Relaxed structures from a DFT study of gaseous MnMe(CO)2; name: dicarbonyl(methyl)manganese

They can include metastable forms and fragments. An ion may have rearranged or come apart. Learned potentials proposed many of the starting structures.

The neutral form of MnMe(CO)2 (3 C, 3 H, 1 Mn and 2 O atoms, quintet), relaxed in ωB97X-D3(BJ):
9
pbc="F F F"
Mn 0.107 0.175 0.17
C -0.585 -1.234 -1.165
H -0.244 -2.248 -0.925
H -0.278 -1.021 -2.196
H -1.682 -1.265 -1.168
C 0.68 0.084 2.128
O 0.993 0.014 3.218
C 0.422 2.188 0.021
O 0.588 3.307 -0.083

The cation of MnMe(CO)2 (3 C, 3 H, 1 Mn and 2 O atoms, charge +1, sextet), relaxed in ωB97X-D3(BJ):
9
pbc="F F F"
Mn 0.08 0.148 0.142
C -0.603 -1.214 -1.159
H -0.374 -2.233 -0.831
H -0.16 -1.071 -2.15
H -1.69 -1.135 -1.267
C 0.754 -0.132 2.371
O 1.054 -0.353 3.421
C 0.407 2.452 -0.153
O 0.534 3.537 -0.374

The anion of MnMe(CO)2 (3 C, 3 H, 1 Mn and 2 O atoms, charge -1, quartet), relaxed in ωB97X-D3(BJ):
9
pbc="F F F"
Mn 0.075 0.107 0.102
C -0.622 -1.339 -1.269
H -0.234 -2.348 -1.07
H -0.375 -1.098 -2.313
H -1.72 -1.416 -1.223
C 0.675 0.349 1.913
O 1.051 0.674 2.973
C 0.441 1.984 0.298
O 0.708 3.087 0.588
